Relaxed structures from a DFT study of Ga at the Σ9 (221)[1-10] symmetric tilt grain boundary in fcc Al

They can include metastable forms and reference structures, such as a clean host or a free molecule. Learned potentials proposed many of the starting structures, and made any amorphous part.

A periodic cell (Al159Ga), relaxed in r2SCAN with the first 24 atoms held:
160
Lattice="5.6493 8.4739 0 -5.6493 8.4739 0 0 0 27.4656" pbc="T T T"
Al -1.412 5.202 0.599
Al 1.412 5.202 0.599
Al -1.412 13.676 0.599
Al 1.412 13.676 0.599
Al -2.824 7.484 1.236
Al 0 7.484 1.236
Al 2.824 7.484 1.236
Al 0 15.958 1.236
Al -4.237 9.915 1.793
Al -1.412 9.915 1.793
Al 1.412 9.915 1.793
Al 4.237 9.915 1.793
Al -2.824 5.678 25.673
Al 0 5.678 25.673
Al 2.824 5.678 25.673
Al 0 14.152 25.673
Al -1.412 3.247 26.23
Al 1.412 3.247 26.23
Al -1.412 11.721 26.23
Al 1.412 11.721 26.23
Al 0 0.965 26.867
Al -2.825 9.439 26.867
Al 0 9.439 26.867
Al 2.825 9.439 26.867
Al -0.001 3.746 2.509
Al -2.826 12.219 2.509
Al 0 12.221 2.509
Al 2.823 12.22 2.509
Al -1.414 6.11 3.245
Al 1.411 6.11 3.245
Al -1.413 14.584 3.245
Al 1.412 14.584 3.245
Al -0.002 0.019 3.841
Al -2.827 8.493 3.841
Al -0.002 8.492 3.842
Al 2.822 8.493 3.84
Al -1.416 2.348 4.522
Al 1.41 2.348 4.524
Al -1.416 10.822 4.524
Al 1.409 10.823 4.522
Al -2.827 4.696 5.2
Al -0.003 4.695 5.199
Al 2.822 4.695 5.198
Al -0.003 13.17 5.2
Al -4.242 7.077 5.863
Al -1.418 7.077 5.863
Al 1.406 7.078 5.861
Al 4.232 7.078 5.86
Al -0.007 0.952 6.522
Al -2.832 9.425 6.524
Al -0.008 9.427 6.523
Al 2.817 9.427 6.521
Al -1.42 3.303 7.197
Al 1.405 3.301 7.198
Al -1.42 11.775 7.197
Al 1.404 11.777 7.197
Al 2.815 5.65 7.855
Al -2.834 5.651 7.862
Al -0.008 5.651 7.862
Al -0.011 14.126 7.861
Al -4.249 8.03 8.525
Al -1.424 8.031 8.526
Al 1.401 8.033 8.523
Al 4.225 8.033 8.522
Al -0.011 1.907 9.193
Al -2.837 10.381 9.197
Al -0.013 10.38 9.195
Al 2.813 10.38 9.191
Al -1.424 4.237 9.88
Al 1.399 4.238 9.88
Al -1.425 12.713 9.879
Al 1.399 12.711 9.88
Al -2.839 6.612 10.482
Al -0.013 6.617 10.482
Al 2.81 6.614 10.47
Al -0.016 15.091 10.479
Al -4.251 8.981 11.213
Al -1.428 8.982 11.214
Al 1.397 8.981 11.208
Al 4.223 8.982 11.207
Al -0.015 2.814 11.916
Al -2.839 11.294 11.918
Al -0.013 11.286 11.916
Al 2.81 11.29 11.91
Al -1.426 5.233 12.503
Al 1.394 5.242 12.497
Al -1.425 13.713 12.494
Al 1.394 13.707 12.502
Al -2.841 7.51 13.118
Al -0.031 7.517 13.119
Ga 2.812 7.513 13.116
Al -0.004 15.989 13.119
Al -1.424 3.244 14.313
Al 1.403 3.261 14.313
Al -1.42 11.734 14.313
Al 1.406 11.718 14.313
Al 2.812 9.43 14.944
Al -0.007 0.971 14.967
Al -2.835 9.449 14.96
Al -0.013 9.445 14.967
Al -4.249 7.014 15.51
Al -1.428 7.014 15.51
Al 1.391 7.014 15.511
Al 4.23 7.014 15.515
Al -2.835 4.708 16.225
Al -0.012 4.71 16.228
Al 2.814 4.716 16.231
Al -0.009 13.183 16.229
Al -1.427 2.346 16.97
Al 1.4 2.352 16.97
Al -1.424 10.826 16.97
Al 1.404 10.821 16.97
Al -2.835 8.444 17.565
Al -0.012 8.443 17.569
Al 2.814 8.443 17.555
Al -0.008 16.917 17.569
Al -1.421 6.109 18.249
Al 1.405 14.584 18.249
Al 1.403 6.11 18.251
Al -1.419 14.584 18.252
Al -0.01 3.768 18.924
Al -2.834 12.243 18.925
Al -0.009 12.241 18.924
Al 2.814 12.243 18.925
Al -4.245 9.871 19.594
Al -1.421 9.87 19.594
Al 1.405 9.869 19.595
Al 4.227 9.868 19.594
Al -2.832 7.52 20.256
Al -0.007 7.521 20.256
Al 2.819 7.523 20.256
Al -0.006 15.994 20.256
Al -1.418 5.172 20.929
Al 1.406 5.172 20.929
Al -1.419 13.646 20.929
Al 1.407 13.646 20.928
Al -0.004 2.823 21.59
Al -2.828 11.297 21.591
Al -0.003 11.298 21.591
Al 2.82 11.298 21.591
Al -4.239 8.924 22.26
Al -1.415 8.925 22.26
Al 1.41 8.925 22.261
Al 4.235 8.924 22.261
Al -2.829 6.582 22.935
Al -0.005 6.582 22.935
Al 2.821 6.582 22.934
Al -0.004 15.056 22.935
Al -1.415 4.249 23.62
Al 1.41 4.249 23.62
Al -1.415 12.722 23.621
Al 1.41 12.723 23.62
Al -0.001 1.871 24.216
Al -2.825 10.345 24.216
Al 0 10.345 24.217
Al 2.825 10.345 24.216
Al -4.238 7.981 24.954
Al -1.414 7.982 24.954
Al 1.411 7.981 24.954
Al 4.235 7.981 24.954

A periodic cell (Al159Ga), relaxed in r2SCAN with the first 24 atoms held:
160
Lattice="5.6493 8.4739 0 -5.6493 8.4739 0 0 0 27.4656" pbc="T T T"
Al -1.412 5.202 0.599
Al 1.412 5.202 0.599
Al -1.412 13.676 0.599
Al 1.412 13.676 0.599
Al -2.824 7.484 1.236
Al 0 7.484 1.236
Al 2.824 7.484 1.236
Al 0 15.958 1.236
Al -4.237 9.915 1.793
Al -1.412 9.915 1.793
Al 1.412 9.915 1.793
Al 4.237 9.915 1.793
Al -2.824 5.678 25.673
Al 0 5.678 25.673
Al 2.824 5.678 25.673
Al 0 14.152 25.673
Al -1.412 3.247 26.23
Al 1.412 3.247 26.23
Al -1.412 11.721 26.23
Al 1.412 11.721 26.23
Al 0 0.965 26.867
Al -2.825 9.439 26.867
Al 0 9.439 26.867
Al 2.825 9.439 26.867
Al -0.002 3.745 2.508
Al -2.826 12.219 2.51
Al -0.001 12.218 2.51
Al 2.823 12.218 2.508
Al -1.414 6.107 3.245
Al 1.411 6.107 3.245
Al -1.414 14.582 3.244
Al 1.412 14.581 3.245
Al -0.003 0.015 3.841
Al -2.827 8.489 3.841
Al -0.003 8.489 3.842
Al 2.822 8.488 3.841
Al -1.416 2.344 4.524
Al 1.408 2.343 4.523
Al -1.416 10.816 4.523
Al 1.408 10.817 4.524
Al -2.828 4.69 5.2
Al -0.004 4.689 5.2
Al 2.82 4.689 5.199
Al -0.004 13.164 5.2
Al -4.244 7.07 5.861
Al -1.419 7.069 5.86
Al 1.405 7.071 5.861
Al 4.23 7.071 5.862
Al -0.009 0.944 6.524
Al -2.834 9.418 6.522
Al -0.008 9.418 6.522
Al 2.816 9.419 6.523
Al -1.421 3.293 7.2
Al 1.405 3.292 7.2
Al -1.422 11.766 7.196
Al 1.402 11.766 7.199
Al -2.836 5.64 7.86
Al -0.01 5.64 7.861
Al 2.815 5.642 7.86
Al -0.012 14.116 7.86
Al -4.25 8.022 8.52
Al -1.427 8.021 8.519
Al 1.396 8.022 8.521
Al 4.223 8.021 8.524
Al -0.013 1.893 9.2
Al -2.838 10.366 9.196
Al -0.014 10.366 9.197
Al 2.81 10.367 9.2
Al -1.428 4.224 9.881
Al 1.399 4.223 9.883
Al -1.428 12.697 9.878
Al 1.396 12.697 9.881
Al -2.84 6.604 10.475
Al -0.019 6.604 10.476
Al 2.801 6.606 10.473
Al -0.012 15.081 10.472
Al -4.258 8.964 11.213
Al -1.429 8.963 11.207
Al 1.398 8.964 11.213
Al 4.218 8.961 11.22
Al -0.018 2.8 11.923
Al -2.846 11.261 11.921
Al -0.01 11.261 11.921
Al 2.809 11.276 11.922
Al -1.431 5.233 12.493
Al 1.385 5.228 12.494
Ga -1.429 13.708 12.492
Al 1.402 13.703 12.493
Al -2.848 7.51 13.118
Al -0.019 7.51 13.119
Al 2.808 7.5 13.127
Al -0.025 15.975 13.126
Al -1.421 3.265 14.316
Al 1.406 3.268 14.32
Al 1.401 11.742 14.319
Al -1.423 11.768 14.304
Al -0.007 0.987 14.955
Al -2.83 9.46 14.954
Al -0.016 9.461 14.953
Al 2.81 9.46 14.954
Al -4.253 7.028 15.508
Al -1.427 7.025 15.505
Al 1.399 7.028 15.508
Al 4.222 7.043 15.532
Al -2.835 4.724 16.23
Al -0.011 4.724 16.23
Al 2.815 4.725 16.234
Al -0.011 13.199 16.234
Al -1.423 2.361 16.968
Al 1.402 2.361 16.969
Al -1.423 10.834 16.965
Al 1.4 10.835 16.968
Al -2.834 8.455 17.563
Al -0.01 8.456 17.562
Al 2.812 8.459 17.565
Al -0.007 16.933 17.566
Al -1.42 6.122 18.248
Al 1.404 6.122 18.249
Al 1.405 14.596 18.249
Al -1.42 14.596 18.255
Al -0.008 3.779 18.924
Al -2.834 12.252 18.924
Al -0.01 12.253 18.924
Al 2.815 12.254 18.924
Al -4.244 9.879 19.593
Al -1.42 9.879 19.591
Al 1.403 9.879 19.594
Al 4.229 9.879 19.594
Al -2.83 7.529 20.255
Al -0.007 7.53 20.256
Al 2.818 7.53 20.255
Al -0.006 16.003 20.256
Al -1.417 5.18 20.929
Al 1.407 5.179 20.93
Al -1.417 13.653 20.929
Al 1.407 13.654 20.93
Al -0.003 2.829 21.591
Al -2.828 11.303 21.59
Al -0.003 11.303 21.59
Al 2.822 11.303 21.591
Al -4.239 8.93 22.26
Al -1.414 8.93 22.259
Al 1.41 8.93 22.26
Al 4.235 8.93 22.26
Al -2.828 6.586 22.935
Al -0.004 6.587 22.935
Al 2.821 6.587 22.934
Al -0.004 15.061 22.934
Al -1.414 4.252 23.62
Al 1.41 4.252 23.62
Al -1.414 12.726 23.62
Al 1.41 12.726 23.62
Al 0 1.874 24.216
Al -2.824 10.348 24.216
Al 0 10.348 24.215
Al 2.825 10.348 24.216
Al -4.238 7.984 24.954
Al -1.413 7.984 24.954
Al 1.411 7.984 24.954
Al 4.236 7.984 24.954

A periodic cell (Al159Ga), relaxed in r2SCAN with the first 24 atoms held:
160
Lattice="5.6493 8.4739 0 -5.6493 8.4739 0 0 0 27.4656" pbc="T T T"
Al -1.412 5.202 0.599
Al 1.412 5.202 0.599
Al -1.412 13.676 0.599
Al 1.412 13.676 0.599
Al -2.824 7.484 1.236
Al 0 7.484 1.236
Al 2.824 7.484 1.236
Al 0 15.958 1.236
Al -4.237 9.915 1.793
Al -1.412 9.915 1.793
Al 1.412 9.915 1.793
Al 4.237 9.915 1.793
Al -2.824 5.678 25.673
Al 0 5.678 25.673
Al 2.824 5.678 25.673
Al 0 14.152 25.673
Al -1.412 3.247 26.23
Al 1.412 3.247 26.23
Al -1.412 11.721 26.23
Al 1.412 11.721 26.23
Al 0 0.965 26.867
Al -2.825 9.439 26.867
Al 0 9.439 26.867
Al 2.825 9.439 26.867
Al -0.001 3.745 2.509
Al -2.825 12.219 2.508
Al -0.001 12.219 2.509
Al 2.824 12.219 2.509
Al -1.413 6.108 3.244
Al 1.411 6.109 3.244
Al -1.413 14.583 3.244
Al 1.412 14.582 3.244
Al -0.002 0.017 3.841
Al -2.826 8.491 3.84
Al -0.002 8.491 3.841
Al 2.823 8.491 3.842
Al -1.415 2.345 4.524
Al 1.409 2.345 4.522
Al -1.415 10.82 4.522
Al 1.41 10.819 4.524
Al -2.827 4.691 5.198
Al -0.003 4.693 5.197
Al 2.821 4.694 5.197
Al -0.002 13.167 5.197
Al -4.243 7.074 5.858
Al -1.418 7.074 5.858
Al 1.407 7.076 5.861
Al 4.231 7.075 5.861
Al -0.007 0.948 6.524
Al -2.832 9.421 6.518
Al -0.007 9.423 6.524
Al 2.818 9.422 6.526
Al -1.419 3.297 7.199
Al 1.405 3.3 7.194
Al -1.419 11.774 7.193
Al 1.405 11.771 7.198
Al -2.835 5.646 7.857
Al -0.009 5.647 7.858
Al 2.815 5.648 7.856
Al -0.009 14.121 7.858
Al -4.251 8.024 8.519
Al -1.424 8.024 8.519
Al 1.4 8.025 8.526
Al 4.224 8.025 8.527
Al -0.01 1.902 9.198
Al -2.837 10.37 9.176
Al -0.014 10.377 9.198
Al 2.813 10.374 9.2
Al -1.427 4.234 9.879
Al 1.397 4.234 9.875
Al -1.424 12.707 9.875
Al 1.401 12.707 9.878
Al -2.84 6.609 10.475
Al -0.015 6.606 10.478
Al 2.809 6.602 10.483
Al -0.016 15.081 10.478
Al -4.257 8.966 11.201
Al -1.423 8.966 11.202
Al 1.397 8.974 11.215
Al 4.222 8.974 11.214
Al -0.026 2.819 11.917
Ga -2.839 11.244 11.912
Al -0.004 11.292 11.92
Al 2.81 11.287 11.922
Al -1.435 5.242 12.499
Al 1.388 5.237 12.505
Al -1.421 13.711 12.506
Al 1.401 13.716 12.498
Al -2.844 7.523 13.119
Al -0.023 7.516 13.117
Al 2.806 7.51 13.12
Al -0.016 15.992 13.118
Al -1.42 3.263 14.318
Al 1.407 3.256 14.314
Al -1.424 11.732 14.316
Al 1.403 11.738 14.319
Al -0.009 0.98 14.96
Al -2.834 9.445 14.985
Al -0.011 9.454 14.959
Al 2.815 9.455 14.958
Al -4.252 7.017 15.508
Al -1.426 7.017 15.508
Al 1.398 7.021 15.507
Al 4.223 7.021 15.506
Al -2.835 4.716 16.233
Al -0.009 4.715 16.231
Al 2.815 4.716 16.225
Al -0.012 13.189 16.232
Al -1.424 2.354 16.971
Al 1.399 2.356 16.976
Al -1.422 10.83 16.977
Al 1.401 10.827 16.971
Al -2.834 8.447 17.572
Al -0.01 8.448 17.564
Al 2.815 8.448 17.563
Al -0.01 16.922 17.565
Al 1.406 6.115 18.249
Al -1.421 14.589 18.249
Al -1.42 6.115 18.25
Al 1.404 14.589 18.25
Al -0.01 3.774 18.927
Al -2.834 12.249 18.927
Al -0.009 12.247 18.927
Al 2.815 12.246 18.927
Al -4.246 9.872 19.596
Al -1.421 9.873 19.596
Al 1.404 9.873 19.594
Al 4.229 9.872 19.595
Al -2.831 7.522 20.259
Al -0.006 7.523 20.256
Al 2.818 7.524 20.256
Al -0.006 15.997 20.257
Al -1.418 5.175 20.931
Al 1.406 5.175 20.93
Al -1.418 13.649 20.93
Al 1.407 13.649 20.931
Al -0.004 2.826 21.592
Al -2.829 11.3 21.591
Al -0.004 11.299 21.592
Al 2.821 11.299 21.592
Al -4.239 8.926 22.261
Al -1.415 8.926 22.262
Al 1.41 8.926 22.26
Al 4.235 8.926 22.261
Al -2.828 6.584 22.937
Al -0.004 6.584 22.936
Al 2.82 6.584 22.935
Al -0.004 15.058 22.936
Al -1.414 4.25 23.621
Al 1.41 4.25 23.62
Al -1.415 12.724 23.621
Al 1.41 12.724 23.621
Al 0 1.872 24.216
Al -2.825 10.346 24.216
Al 0 10.346 24.216
Al 2.824 10.346 24.216
Al -4.238 7.983 24.954
Al -1.413 7.983 24.955
Al 1.411 7.983 24.954
Al 4.236 7.982 24.955

A periodic cell (Al159Ga), relaxed in r2SCAN with the first 24 atoms held:
160
Lattice="5.6493 8.4739 0 -5.6493 8.4739 0 0 0 27.4656" pbc="T T T"
Al -1.412 5.202 0.599
Al 1.412 5.202 0.599
Al -1.412 13.676 0.599
Al 1.412 13.676 0.599
Al -2.824 7.484 1.236
Al 0 7.484 1.236
Al 2.824 7.484 1.236
Al 0 15.958 1.236
Al -4.237 9.915 1.793
Al -1.412 9.915 1.793
Al 1.412 9.915 1.793
Al 4.237 9.915 1.793
Al -2.824 5.678 25.673
Al 0 5.678 25.673
Al 2.824 5.678 25.673
Al 0 14.152 25.673
Al -1.412 3.247 26.23
Al 1.412 3.247 26.23
Al -1.412 11.721 26.23
Al 1.412 11.721 26.23
Al 0 0.965 26.867
Al -2.825 9.439 26.867
Al 0 9.439 26.867
Al 2.825 9.439 26.867
Al -0.001 3.746 2.509
Al -2.826 12.22 2.507
Al -0.001 12.22 2.508
Al 2.824 12.22 2.509
Al -1.413 6.109 3.245
Al 1.411 6.109 3.246
Al -1.414 14.584 3.246
Al 1.411 14.583 3.245
Al -0.002 0.018 3.842
Al -2.828 8.492 3.841
Al -0.002 8.492 3.842
Al 2.823 8.492 3.842
Al -1.416 2.345 4.523
Al 1.408 2.346 4.522
Al -1.416 10.821 4.522
Al 1.409 10.82 4.522
Al -2.828 4.694 5.198
Al -0.004 4.694 5.198
Al 2.821 4.694 5.199
Al -0.004 13.168 5.199
Al -4.243 7.075 5.863
Al -1.419 7.076 5.86
Al 1.405 7.076 5.863
Al 4.23 7.076 5.863
Al -0.008 0.949 6.524
Al -2.833 9.425 6.522
Al -0.009 9.425 6.522
Al 2.815 9.423 6.524
Al -1.422 3.299 7.195
Al 1.403 3.3 7.196
Al -1.421 11.773 7.197
Al 1.403 11.773 7.196
Al -2.835 5.647 7.857
Al -0.012 5.647 7.858
Al 2.813 5.647 7.861
Al -0.01 14.121 7.86
Al -4.25 8.029 8.527
Al -1.427 8.028 8.521
Al 1.396 8.03 8.526
Al 4.222 8.028 8.524
Al -0.016 1.905 9.195
Al -2.842 10.379 9.192
Al -0.011 10.378 9.194
Al 2.813 10.379 9.195
Al -1.427 4.235 9.876
Al 1.396 4.234 9.877
Al -1.428 12.703 9.881
Al 1.398 12.709 9.877
Al -2.846 6.607 10.476
Al -0.013 6.607 10.476
Al 2.809 6.609 10.479
Al -0.02 15.082 10.479
Al -4.268 8.978 11.211
Ga -1.431 8.991 11.244
Al 1.407 8.98 11.213
Al 4.22 8.979 11.212
Al -0.019 2.821 11.917
Al -2.848 11.295 11.92
Al -0.011 11.295 11.919
Al 2.809 11.294 11.918
Al -1.431 5.245 12.497
Al 1.395 5.237 12.498
Al -1.432 13.71 12.502
Al 1.391 13.71 12.499
Al -2.853 7.516 13.118
Al -0.014 7.516 13.118
Al 2.805 7.514 13.118
Al -0.022 15.989 13.118
Al -1.422 3.26 14.314
Al 1.401 3.255 14.316
Al -1.422 11.727 14.313
Al 1.403 11.729 14.316
Al -0.013 0.975 14.964
Al -2.838 9.448 14.966
Al -0.01 9.448 14.965
Al 2.815 9.45 14.963
Al -4.254 7.015 15.507
Al -1.427 7.017 15.499
Al 1.4 7.014 15.507
Al 4.222 7.014 15.505
Al -2.836 4.714 16.228
Al -0.012 4.714 16.228
Al 2.813 4.711 16.227
Al -0.012 13.186 16.227
Al -1.424 2.352 16.97
Al 1.4 2.351 16.971
Al -1.424 10.824 16.971
Al 1.401 10.825 16.971
Al -2.835 8.444 17.564
Al -0.011 8.444 17.564
Al 2.814 8.444 17.565
Al -0.011 16.919 17.566
Al -1.421 6.112 18.247
Al 1.404 6.112 18.248
Al -1.421 14.585 18.248
Al 1.404 14.586 18.248
Al -0.01 3.771 18.925
Al -2.835 12.245 18.924
Al -0.01 12.244 18.924
Al 2.814 12.245 18.925
Al -4.246 9.87 19.594
Al -1.421 9.87 19.593
Al 1.403 9.87 19.594
Al 4.228 9.871 19.593
Al -2.832 7.521 20.255
Al -0.006 7.521 20.255
Al 2.818 7.521 20.256
Al -0.007 15.995 20.256
Al -1.418 5.173 20.928
Al 1.407 5.173 20.929
Al -1.418 13.647 20.929
Al 1.406 13.647 20.929
Al -0.004 2.824 21.59
Al -2.828 11.298 21.59
Al -0.004 11.298 21.59
Al 2.821 11.298 21.59
Al -4.239 8.925 22.26
Al -1.414 8.925 22.26
Al 1.41 8.925 22.26
Al 4.235 8.925 22.26
Al -2.829 6.582 22.935
Al -0.004 6.583 22.935
Al 2.821 6.583 22.935
Al -0.004 15.056 22.936
Al -1.414 4.249 23.62
Al 1.41 4.249 23.62
Al -1.414 12.722 23.621
Al 1.41 12.723 23.62
Al 0 1.871 24.216
Al -2.825 10.345 24.216
Al 0 10.345 24.216
Al 2.825 10.345 24.216
Al -4.238 7.982 24.954
Al -1.413 7.982 24.954
Al 1.411 7.982 24.953
Al 4.236 7.982 24.954

A periodic cell (Al159Ga), relaxed in r2SCAN with the first 24 atoms held:
160
Lattice="5.6493 8.4739 0 -5.6493 8.4739 0 0 0 27.4656" pbc="T T T"
Al -1.412 5.202 0.599
Al 1.412 5.202 0.599
Al -1.412 13.676 0.599
Al 1.412 13.676 0.599
Al -2.824 7.484 1.236
Al 0 7.484 1.236
Al 2.824 7.484 1.236
Al 0 15.958 1.236
Al -4.237 9.915 1.793
Al -1.412 9.915 1.793
Al 1.412 9.915 1.793
Al 4.237 9.915 1.793
Al -2.824 5.678 25.673
Al 0 5.678 25.673
Al 2.824 5.678 25.673
Al 0 14.152 25.673
Al -1.412 3.247 26.23
Al 1.412 3.247 26.23
Al -1.412 11.721 26.23
Al 1.412 11.721 26.23
Al 0 0.965 26.867
Al -2.825 9.439 26.867
Al 0 9.439 26.867
Al 2.825 9.439 26.867
Al -0.002 3.746 2.509
Al -2.826 12.22 2.507
Al -0.001 12.221 2.51
Al 2.823 12.221 2.51
Al -1.413 6.11 3.245
Al 1.411 6.11 3.244
Al -1.413 14.584 3.245
Al 1.412 14.584 3.245
Al -0.001 0.018 3.84
Al -2.826 8.491 3.841
Al -0.002 8.492 3.84
Al 2.822 8.493 3.841
Al -1.416 2.348 4.524
Al 1.409 2.347 4.522
Al -1.416 10.821 4.521
Al 1.409 10.822 4.524
Al -2.828 4.695 5.201
Al -0.003 4.695 5.2
Al 2.821 4.694 5.195
Al -0.003 13.169 5.199
Al -4.244 7.075 5.861
Al -1.418 7.076 5.862
Al 1.406 7.078 5.859
Al 4.231 7.078 5.859
Al -0.007 0.952 6.521
Al -2.833 9.424 6.522
Al -0.01 9.426 6.522
Al 2.817 9.426 6.522
Al -1.421 3.299 7.2
Al 1.404 3.3 7.197
Al -1.421 11.774 7.197
Al 1.403 11.774 7.2
Al 2.815 5.647 7.847
Al -2.835 5.649 7.861
Al -0.009 5.651 7.861
Al -0.012 14.125 7.861
Al -4.248 8.031 8.523
Al -1.428 8.031 8.524
Al 1.392 8.036 8.516
Al 4.23 8.036 8.517
Al -0.013 1.904 9.197
Al -2.837 10.38 9.194
Al -0.013 10.377 9.197
Al 2.811 10.374 9.199
Al -1.429 4.234 9.882
Al 1.392 4.23 9.878
Al -1.421 12.703 9.878
Al 1.399 12.707 9.881
Al -2.841 6.613 10.479
Al -0.026 6.613 10.479
Ga 2.809 6.613 10.453
Al -0.008 15.088 10.48
Al -4.25 8.986 11.214
Al -1.43 8.985 11.214
Al 1.392 8.988 11.22
Al 4.226 8.989 11.22
Al -0.015 2.82 11.92
Al -2.84 11.302 11.915
Al -0.016 11.293 11.92
Al 2.809 11.294 11.921
Al -1.431 5.239 12.502
Al 1.397 5.234 12.506
Al -1.432 13.708 12.507
Al 1.395 13.712 12.502
Al -2.844 7.517 13.115
Al -0.014 7.514 13.114
Al 2.806 7.513 13.113
Al -0.024 15.989 13.113
Al 1.404 3.247 14.318
Al -1.421 3.251 14.316
Al -1.42 11.721 14.319
Al 1.404 11.725 14.316
Al -0.01 0.97 14.965
Al -2.834 9.441 14.969
Al -0.009 9.444 14.965
Al 2.815 9.444 14.969
Al -4.252 7.011 15.502
Al -1.425 7.011 15.502
Al 1.399 7.015 15.51
Al 4.223 7.015 15.51
Al -2.834 4.71 16.229
Al -0.009 4.71 16.228
Al 2.815 4.711 16.228
Al -0.01 13.184 16.228
Al -1.423 2.349 16.972
Al 1.401 2.349 16.973
Al -1.423 10.822 16.973
Al 1.401 10.823 16.973
Al -2.834 8.44 17.567
Al -0.01 8.442 17.566
Al 2.816 8.443 17.571
Al -0.009 16.916 17.566
Al -1.42 6.109 18.248
Al 1.405 6.109 18.249
Al -1.42 14.583 18.249
Al 1.404 14.583 18.248
Al -0.009 3.769 18.927
Al -2.834 12.242 18.926
Al -0.009 12.243 18.926
Al 2.815 12.243 18.925
Al -4.244 9.868 19.596
Al -1.42 9.868 19.596
Al 1.404 9.869 19.595
Al 4.23 9.869 19.595
Al -2.831 7.519 20.257
Al -0.006 7.519 20.256
Al 2.819 7.519 20.257
Al -0.006 15.993 20.256
Al -1.417 5.172 20.929
Al 1.407 5.171 20.93
Al -1.418 13.646 20.93
Al 1.407 13.645 20.93
Al -0.003 2.823 21.592
Al -2.828 11.296 21.591
Al -0.003 11.297 21.592
Al 2.822 11.297 21.591
Al -4.239 8.923 22.261
Al -1.414 8.923 22.261
Al 1.411 8.923 22.261
Al 4.235 8.924 22.261
Al -2.829 6.582 22.935
Al -0.004 6.582 22.935
Al 2.821 6.582 22.936
Al -0.004 15.055 22.936
Al -1.414 4.248 23.621
Al 1.41 4.248 23.62
Al -1.414 12.722 23.621
Al 1.411 12.722 23.621
Al 0 1.871 24.217
Al -2.824 10.345 24.216
Al 0.001 10.345 24.217
Al 2.825 10.345 24.216
Al -4.238 7.981 24.954
Al -1.413 7.982 24.954
Al 1.411 7.982 24.954
Al 4.236 7.982 24.955
